Relaxed crystal structures

BiVO4 (I41/a), relaxed in r2SCAN:
{"group": "I4_1/a", "origin": 2, "cell": {"a": 5.121, "c": 11.624}, "sites": [["V", "4a", 0, 0.25, 0.125], ["Bi", "4b", 0, 0.25, 0.625], ["O", "16f", 0.1391, 0.001, 0.2037]]}

Bi9VO16 (P-4), relaxed in r2SCAN:
{"group": "P-4", "cell": {"a": 8.753, "c": 5.628}, "sites": [["V", "1a", 0, 0, 0], ["Bi", "1d", 0.5, 0.5, 0.5], ["Bi", "4h", 0.4224, 0.2053, 0.0094], ["Bi", "4h", 0.3223, 0.8928, 0.5024], ["O", "4h", 0.1619, 0.0172, 0.1726], ["O", "2g", 0, 0.5, 0.2559], ["O", "2g", 0, 0.5, 0.716], ["O", "4h", 0.3013, 0.4009, 0.2401], ["O", "4h", 0.2854, 0.3893, 0.7425]]}

Bi9VO16 (P4/n), relaxed in r2SCAN:
{"group": "P4/n", "origin": 2, "cell": {"a": 12.207, "c": 5.687}, "sites": [["Bi", "2c", 0.25, 0.25, 0.4554], ["Bi", "8g", 0.0364, 0.6413, 0.5173], ["Bi", "8g", 0.0572, 0.1516, 0.9729], ["V", "2a", 0.25, 0.75, 0], ["O", "8g", 0.0048, 0.0612, 0.3127], ["O", "8g", 0.0946, 0.2956, 0.1655], ["O", "8g", 0.0971, 0.3072, 0.6874], ["O", "8g", 0.1357, 0.7281, 0.1716]]}

In3VO7 (R3m), relaxed in r2SCAN:
{"group": "R3m", "cell": {"a": 8.611, "c": 7.581}, "sites": [["In", "9b", 0.7968, 0.2032, 0.735], ["V", "3a", 0, 0, 0.0078], ["O", "3a", 0, 0, 0.2443], ["O", "9b", 0.5384, 0.4616, 0.8425], ["O", "9b", 0.8929, 0.1071, 0.9373]]}

Tl3VO4 (I-43m), relaxed in r2SCAN:
{"group": "I-43m", "cell": {"a": 6.733}, "sites": [["Tl", "6b", 0, 0.5, 0.5], ["V", "2a", 0, 0, 0], ["O", "8c", 0.1477, 0.1477, 0.1477]]}

Tl3VO4 (I-43m), relaxed in LDA:
{"group": "I-43m", "cell": {"a": 6.551}, "sites": [["Tl", "6b", 0, 0.5, 0.5], ["V", "2a", 0, 0, 0], ["O", "8c", 0.1508, 0.1508, 0.1508]]}

Pb3V2O8 (R-3m), relaxed in r2SCAN:
{"group": "R-3m", "cell": {"a": 5.7, "c": 20.129}, "sites": [["Pb", "3a", 0, 0, 0], ["Pb", "6c", 0, 0, 0.2015], ["V", "6c", 0, 0, 0.4047], ["O", "6c", 0, 0, 0.3208], ["O", "18h", 0.8357, 0.1643, 0.4331]]}

Bi24V2O41 (C2), relaxed in r2SCAN:
{"group": "C2", "cell": {"a": 14.561, "b": 10.269, "c": 14.572, "beta": 90.29}, "sites": [["Bi", "4c", 0.1458, 0.3196, 0.3236], ["Bi", "4c", 0.1716, 0.6799, 0.3503], ["Bi", "4c", 0.3517, 0.321, 0.1735], ["Bi", "4c", 0.3216, 0.6807, 0.1444], ["Bi", "4c", 0.5043, 0.0229, 0.1739], ["Bi", "4c", 0.3273, 0.9747, -0.0028], ["Bi", "4c", -0.0002, 0.0246, 0.3234], ["Bi", "4c", 0.1784, 0.9784, 0.501], ["Bi", "4c", 0.0935, 0.8348, 0.0711], ["Bi", "4c", 0.4224, 0.1778, 0.3985], ["Bi", "4c", 0.3982, 0.8223, 0.4227], ["Bi", "4c", 0.0702, 0.1658, 0.0926], ["V", "4c", 0.2506, 0, 0.2542], ["O", "2a", 0, 0.0035, 0], ["O", "4c", 0.4327, 0.2535, 0.0645], ["O", "4c", 0.4348, 0.7479, 0.0675], ["O", "4c", 0.0709, 0.2566, 0.4373], ["O", "4c", 0.0624, 0.7457, 0.4294], ["O", "4c", 0.199, 0.0071, 0.9369], ["O", "4c", 0.5623, 0.9936, 0.3046], ["O", "4c", 0.306, 0.0106, 0.562], ["O", "4c", 0.9363, 0.9915, 0.198], ["O", "4c", 0.1172, 0.3705, 0.118], ["O", "4c", 0.3802, 0.6318, 0.3772], ["O", "4c", 0.3709, 0.366, 0.3831], ["O", "4c", 0.1161, 0.6349, 0.1236], ["O", "4c", 0.2557, 0.0931, 0.1576], ["O", "4c", 0.3422, 0.8946, 0.2571], ["O", "4c", 0.2546, 0.0999, 0.3498], ["O", "4c", 0.1501, 0.912, 0.257], ["O", "4c", 0.2501, 0.801, 0.4501], ["O", "4c", 0.0446, 0.1997, 0.2525], ["O", "4c", 0.2506, 0.7998, 0.0437], ["O", "4c", 0.4504, 0.2025, 0.2518]]}
